Relaxed crystal structures

ZrTiBr4 (Pmn21), relaxed in r2SCAN+D3:
{"group": "Pmn2_1", "cell": {"a": 3.447, "b": 6.317, "c": 13.594}, "sites": [["Zr", "2a", 0, -0.0142, 0], ["Ti", "2a", 0, 0.6321, 0.4952], ["Br", "2a", 0, 0.2454, 0.3845], ["Br", "2a", 0, 0.2757, 0.8555], ["Br", "2a", 0, 0.5918, 0.1038], ["Br", "2a", 0, 0.8945, 0.6445]]}

ZrCl2 (R3m), relaxed in r2SCAN+D3:
{"group": "R3m", "cell": {"a": 3.389, "c": 19.378}, "sites": [["Zr", "3a", 0, 0, 0], ["Cl", "3a", 0, 0, 0.2451], ["Cl", "3a", 0, 0, 0.4216]]}

ZrIrSb (F-43m), relaxed in r2SCAN+D3:
{"group": "F-43m", "cell": {"a": 6.303}, "sites": [["Zr", "4a", 0, 0, 0], ["Sb", "4b", 0.5, 0.5, 0.5], ["Ir", "4c", 0.25, 0.25, 0.25]]}

Zr2OsPtSb2 (Pmn21), relaxed in r2SCAN+D3:
{"group": "Pmn2_1", "cell": {"a": 4.489, "b": 8.94, "c": 6.331}, "sites": [["Os", "2a", 0, 0.3711, 0], ["Pt", "2a", 0, 0.8759, -0.0091], ["Zr", "2a", 0, 0.1291, 0.2426], ["Zr", "2a", 0, 0.623, 0.2469], ["Sb", "2a", 0, 0.1307, 0.7475], ["Sb", "2a", 0, 0.6173, 0.7404]]}

Zr2Pt2GaSb (Pmn21), relaxed in r2SCAN+D3:
{"group": "Pmn2_1", "cell": {"a": 4.411, "b": 8.872, "c": 6.273}, "sites": [["Pt", "2a", 0, 0.3704, -0.0021], ["Pt", "2a", 0, 0.878, 0.0001], ["Zr", "2a", 0, 0.1145, 0.2464], ["Zr", "2a", 0, 0.6369, 0.2502], ["Ga", "2a", 0, 0.1228, 0.7458], ["Sb", "2a", 0, 0.6249, 0.7532]]}

Zr2Pt2AlSb (Pmn21), relaxed in r2SCAN+D3:
{"group": "Pmn2_1", "cell": {"a": 4.422, "b": 8.905, "c": 6.27}, "sites": [["Pt", "2a", 0, 0.3679, -0.0021], ["Pt", "2a", 0, 0.8799, 0.009], ["Zr", "2a", 0, 0.1169, 0.2516], ["Zr", "2a", 0, 0.6344, 0.2531], ["Al", "2a", 0, 0.1218, 0.7511], ["Sb", "2a", 0, 0.6257, 0.7574]]}

Zr2Pt2GaSb (I-42d), no spin, relaxed in r2SCAN+D3:
{"group": "I-42d", "cell": {"a": 6.264, "c": 12.509}, "sites": [["Ga", "4a", 0, 0, 0], ["Sb", "4b", 0, 0, 0.5], ["Zr", "8c", 0, 0, 0.2447], ["Pt", "8d", 0.2442, 0.25, 0.125]]}
